Relaxed crystal structures

AgCd2GaO4 (I-42m), relaxed in HSE06:
{"group": "I-42m", "cell": {"a": 5.161, "c": 8.989}, "sites": [["Ag", "2a", 0, 0, 0], ["Cd", "4d", 0, 0.5, 0.25], ["Ga", "2b", 0, 0, 0.5], ["O", "8i", 0.207, 0.207, 0.381]]}

RbAg2PO4 (I-42m), relaxed in HSE06:
{"group": "I-42m", "cell": {"a": 5.769, "c": 7.381}, "sites": [["Rb", "2a", 0, 0, 0], ["P", "2b", 0, 0, 0.5], ["Ag", "4d", 0, 0.5, 0.25], ["O", "8i", 0.1559, 0.1559, 0.3802]]}

NaAg2PO4 (I-42m), relaxed in HSE06:
{"group": "I-42m", "cell": {"a": 6, "c": 6.05}, "sites": [["Na", "2a", 0, 0, 0], ["P", "2b", 0, 0, 0.5], ["Ag", "4d", 0, 0.5, 0.25], ["O", "8i", 0.1479, 0.1479, 0.3501]]}

RbAg2AsO4 (I-42m), relaxed in HSE06:
{"group": "I-42m", "cell": {"a": 5.906, "c": 7.512}, "sites": [["Rb", "2a", 0, 0, 0], ["As", "2b", 0, 0, 0.5], ["Ag", "4d", 0, 0.5, 0.25], ["O", "8i", 0.1664, 0.1664, 0.3707]]}

TlAg2PO4 (I-42m), relaxed in HSE06:
{"group": "I-42m", "cell": {"a": 5.72, "c": 7.474}, "sites": [["Tl", "2a", 0, 0, 0], ["P", "2b", 0, 0, 0.5], ["Ag", "4d", 0, 0.5, 0.25], ["O", "8i", 0.1569, 0.1569, 0.3814]]}

RbAg2NbO4 (I-42m), relaxed in HSE06:
{"group": "I-42m", "cell": {"a": 5.976, "c": 7.816}, "sites": [["Rb", "2a", 0, 0, 0], ["Nb", "2b", 0, 0, 0.5], ["Ag", "4d", 0, 0.5, 0.25], ["O", "8i", 0.1781, 0.1781, 0.3625]]}

CsAg2NbO4 (I-42m), relaxed in HSE06:
{"group": "I-42m", "cell": {"a": 6.03, "c": 8.033}, "sites": [["Cs", "2a", 0, 0, 0], ["Nb", "2b", 0, 0, 0.5], ["Ag", "4d", 0, 0.5, 0.25], ["O", "8i", 0.1747, 0.1747, 0.3636]]}

CsAg2PO4 (I-42m), relaxed in HSE06:
{"group": "I-42m", "cell": {"a": 5.81, "c": 7.652}, "sites": [["Cs", "2a", 0, 0, 0], ["P", "2b", 0, 0, 0.5], ["Ag", "4d", 0, 0.5, 0.25], ["O", "8i", 0.1542, 0.1542, 0.3833]]}
